Relaxed structures: I4/mmm In(110) on Pm-3m HoRh(100)

1 cell of In(110) on 1 of HoRh(100), with [1-1-1] along [010]; the film is strained by +2.0% and +1.1% in the plane and −2.7% along its normal. The learned potential PET-MAD placed the film on the substrate, for up to three pairs of terminations. DFT then relaxed up to 6 Å on each side of the interface, with the rest of the substrate held and the rest of the film rigid, and the same atoms of each slab alone.

The interface (4 Ho, 5 In and 4 Rh atoms), relaxed in r2SCAN+rVV10:
13
Lattice="3.3742 0 0 0 3.3742 0 0 0 35.84" pbc="T T F"
Ho 0 0.001 6.694
Rh 1.685 1.685 8.276
Ho 0.004 0.003 10.069
Rh 1.687 1.687 11.78
Ho 0 0 13.467
Rh 1.686 1.686 15.135
Ho 3.371 3.372 16.833
Rh 1.675 1.681 18.514
In 0.001 3.371 20.01
In 1.813 1.704 22.222
In 0.225 0.03 24.579
In 1.912 1.71 26.852
In 0.225 0.027 29.147

The slab of Pm-3m HoRh(100) alone (4 Ho and 4 Rh atoms), relaxed in r2SCAN+rVV10:
8
Lattice="3.3742 0 0 0 3.3742 0 0 0 25.6" pbc="T T F"
Ho 0 0.001 7.037
Rh 1.685 1.685 8.619
Ho 0.004 0.003 10.412
Rh 1.687 1.687 12.123
Ho 0 0 13.81
Rh 1.687 1.687 15.406
Ho 0 0.001 17.155
Rh 1.687 1.688 18.397

The strained slab of I4/mmm In(110) alone (5 In atoms), relaxed in r2SCAN+rVV10:
5
Lattice="3.3742 0 0 0 3.3742 0 0 0 22.4" pbc="T T F"
In 0.177 0.018 6.418
In 1.865 1.705 8.827
In 0.178 0.018 11.2
In 1.866 1.698 13.472
In 0.179 0.015 15.767

The interface (4 Ho, 5 In and 4 Rh atoms), relaxed in r2SCAN+rVV10:
13
Lattice="3.3742 0 0 0 3.3742 0 0 0 38.4" pbc="T T F"
Rh 1.682 1.681 7.699
Ho 3.37 3.368 9.031
Rh 1.685 1.685 10.814
Ho 0 0 12.456
Rh 1.687 1.687 14.143
Ho 0.001 0.003 15.814
Rh 1.686 1.691 17.546
Ho 3.372 0.008 19.209
In 1.684 1.699 21.518
In 0.003 0.037 23.754
In 1.705 1.752 26.121
In 0.018 0.057 28.394
In 1.706 1.749 30.689

The slab of Pm-3m HoRh(100) alone (4 Ho and 4 Rh atoms), relaxed in r2SCAN+rVV10:
8
Lattice="3.3742 0 0 0 3.3742 0 0 0 25.6" pbc="T T F"
Rh 1.682 1.681 7.039
Ho 3.37 3.368 8.371
Rh 1.685 1.685 10.153
Ho 0 0 11.795
Rh 1.687 1.687 13.482
Ho 0.001 0.001 15.13
Rh 1.688 1.688 16.964
Ho 0.002 0.001 18.474
